Relaxed structures: MgMn6P4

One point defect at a time was put into MgMn6P4: P vacancy (9-fold site); Mg-on-P antisite (6-fold site). The perfect cell has 33 atoms. Its lattice was held, and the atoms relaxed.

MgMn6P4 (P-6m2), spin-polarized, relaxed in r2SCAN:
{"group": "P-6m2", "cell": {"a": 6.948, "c": 3.372}, "sites": [["Mg", "1a", 0, 0, 0], ["Mn", "3j", 0.5327, 0.0654, 0], ["Mn", "3k", 0.2017, 0.4034, 0.5], ["P", "1c", "1/3", "2/3", 0], ["P", "3k", 0.3583, 0.1791, 0.5]]}

MgMn6P4 (P-6m2), spin-polarized, relaxed in PBEsol:
{"group": "P-6m2", "cell": {"a": 6.794, "c": 3.222}, "sites": [["Mg", "1a", 0, 0, 0], ["Mn", "3j", 0.5373, 0.0746, 0], ["Mn", "3k", 0.2012, 0.4024, 0.5], ["P", "1c", "1/3", "2/3", 0], ["P", "3k", 0.3604, 0.1802, 0.5]]}

MgMn6P4 (P-6m2), spin-polarized, relaxed in r2SCAN+rVV10:
{"group": "P-6m2", "cell": {"a": 6.932, "c": 3.361}, "sites": [["Mg", "1a", 0, 0, 0], ["Mn", "3j", 0.5327, 0.0653, 0], ["Mn", "3k", 0.2016, 0.4033, 0.5], ["P", "1c", "1/3", "2/3", 0], ["P", "3k", 0.3585, 0.1792, 0.5]]}

A neutral P vacancy (9-fold site) in MgMn6P4 (P-6m2), 33-atom cell, spin-polarized, relaxed in r2SCAN:
{"group": "R32", "cell": {"a": 12.035, "c": 10.116}, "sites": [["Mg", "9d", 0, 0.6653, 0], ["Mn", "9d", 0, 0.207, 0], ["Mn", "9e", 0, 0.8718, 0.5], ["Mn", "18f", 0, 0.8723, 0.8504], ["Mn", "18f", 0.0031, 0.1995, 0.329], ["P", "6c", 0, 0, 0.3235], ["P", "9e", 0, 0.4877, 0.5], ["P", "18f", 0.0023, 0.4888, 0.1688]]}

A neutral P vacancy (9-fold site) in MgMn6P4 (P-6m2), 33-atom cell, spin-polarized, relaxed in PBEsol:
{"group": "R32", "cell": {"a": 11.767, "c": 9.667}, "sites": [["Mg", "9e", 0, 0.6566, 0.5], ["Mn", "9d", 0, 0.8741, 0], ["Mn", "9e", 0, 0.2099, 0.5], ["Mn", "18f", 0.0001, 0.8717, 0.6281], ["Mn", "18f", 0.0051, 0.1993, 0.8235], ["P", "6c", 0, 0, 0.1876], ["P", "9d", 0, 0.4871, 0], ["P", "18f", 0.0048, 0.4854, 0.6722]]}

A neutral P vacancy (9-fold site) in MgMn6P4 (P-6m2), 33-atom cell, spin-polarized, relaxed in r2SCAN+rVV10:
{"group": "R32", "cell": {"a": 12.006, "c": 10.082}, "sites": [["Mg", "9d", 0, 0.6649, 0], ["Mn", "9d", 0, 0.2067, 0], ["Mn", "9e", 0, 0.8716, 0.5], ["Mn", "18f", 0, 0.8726, 0.8508], ["Mn", "18f", 0.0031, 0.1994, 0.329], ["P", "6c", 0, 0, 0.3235], ["P", "9e", 0, 0.4874, 0.5], ["P", "18f", 0.0023, 0.4884, 0.169]]}

A neutral Mg-on-P antisite (6-fold site) in MgMn6P4 (P-6m2), 33-atom cell, spin-polarized, relaxed in r2SCAN:
33
Lattice="6.9483 0 3.3721 -3.4742 6.0174 3.3721 -3.4742 -6.0174 3.3721" pbc="T T T"
Mn 1.409 -3.033 3.24
P 0.029 3.936 3.327
Mn -1.316 -3.214 3.379
P -3.394 -1.993 3.417
P 3.474 -2.006 3.372
Mg 0.009 -0.005 3.372
Mn -3.438 0.401 3.388
Mn 2.126 2.746 3.365
Mn -2.066 2.777 3.356
Mn 3.331 0.296 3.504
P -1.55 -4.989 5.037
Mn -3.437 -3.63 5.027
Mn 4.867 -1.197 5.043
P -5.082 1.097 5.024
P 5.064 1.09 5.01
P -3.458 3.901 5.001
Mn 1.358 4.724 5.033
Mn -1.31 4.796 4.969
Mg 1.236 -4.725 5.058
Mn 3.536 -3.538 5.083
P 0.071 -2.181 5.08
Mn 2.14 -1.263 5.147
Mn -4.844 -1.215 5.058
Mn -2.049 -1.226 5.089
P 1.841 1.044 5.116
P -1.886 1.086 5.106
Mn -0.004 2.401 5.074
P 3.458 3.852 5.092
Mn -3.562 0.3 6.592
Mg 3.456 -5.974 6.712
Mn 2.076 2.813 6.744
Mg -0.046 -0.006 6.776
Mn 1.433 -3.082 6.896

A neutral Mg-on-P antisite (6-fold site) in MgMn6P4 (P-6m2), 33-atom cell, spin-polarized, relaxed in PBEsol:
33
Lattice="6.7938 0 3.2223 -3.3969 5.8836 3.2223 -3.3969 -5.8836 3.2223" pbc="T T T"
Mn -1.276 -3.161 3.211
P 3.378 -1.95 3.222
Mg 0.021 -0.012 3.222
Mn -3.381 0.447 3.238
Mn -2.078 2.704 3.207
Mn 2.1 2.686 3.234
P 0.016 3.853 3.185
P -3.329 -1.94 3.26
Mn 3.271 0.353 3.399
P -1.477 -4.841 4.817
Mg 1.302 -4.674 4.833
Mn -3.342 -3.549 4.809
P 0.057 -2.184 4.85
Mn -4.736 -1.188 4.833
Mn 4.765 -1.173 4.82
P -4.968 1.076 4.779
P 4.955 1.065 4.813
Mn 0.001 2.344 4.847
P -3.397 3.801 4.76
Mn 1.334 4.592 4.813
Mn -1.302 4.718 4.758
Mn 3.484 -3.452 4.854
Mn -1.995 -1.215 4.858
Mn 2.057 -1.232 4.909
P 1.803 1.041 4.907
P -1.841 1.06 4.854
P 3.378 3.764 4.888
Mn -3.487 0.36 6.255
Mn -2.067 2.874 6.268
Mg 3.404 -5.827 6.428
Mn 2.054 2.737 6.445
Mg -0.046 -0.035 6.461
Mn 1.342 -3.044 6.634

A neutral Mg-on-P antisite (6-fold site) in MgMn6P4 (P-6m2), 33-atom cell, spin-polarized, relaxed in r2SCAN+rVV10:
33
Lattice="6.9318 0 3.3608 -3.4659 6.0031 3.3608 -3.4659 -6.0031 3.3608" pbc="T T T"
Mn 1.406 -3.022 3.235
Mn -2.063 2.771 3.344
P 0.028 3.925 3.316
Mn -1.313 -3.206 3.368
P -3.386 -1.987 3.406
P 3.467 -2.001 3.361
Mg 0.006 -0.004 3.361
Mn -3.431 0.401 3.377
Mn 2.119 2.74 3.353
Mn 3.32 0.294 3.487
P -1.545 -4.976 5.019
Mg 1.244 -4.72 5.041
Mn -3.429 -3.623 5.009
Mn -4.83 -1.214 5.041
Mn 4.855 -1.193 5.026
P -5.065 1.095 5.008
P 5.046 1.089 4.989
P -3.449 3.889 4.985
Mn 1.356 4.715 5.014
Mn -1.308 4.784 4.952
Mn 3.526 -3.532 5.068
P 0.071 -2.177 5.063
Mn 2.134 -1.26 5.13
Mn -2.043 -1.221 5.073
P 1.84 1.043 5.098
P -1.886 1.089 5.093
Mn -0.005 2.395 5.056
P 3.451 3.839 5.074
Mn -3.554 0.299 6.574
Mg 3.449 -5.962 6.688
Mn 2.071 2.806 6.722
Mg -0.044 -0.006 6.756
Mn 1.43 -3.075 6.869
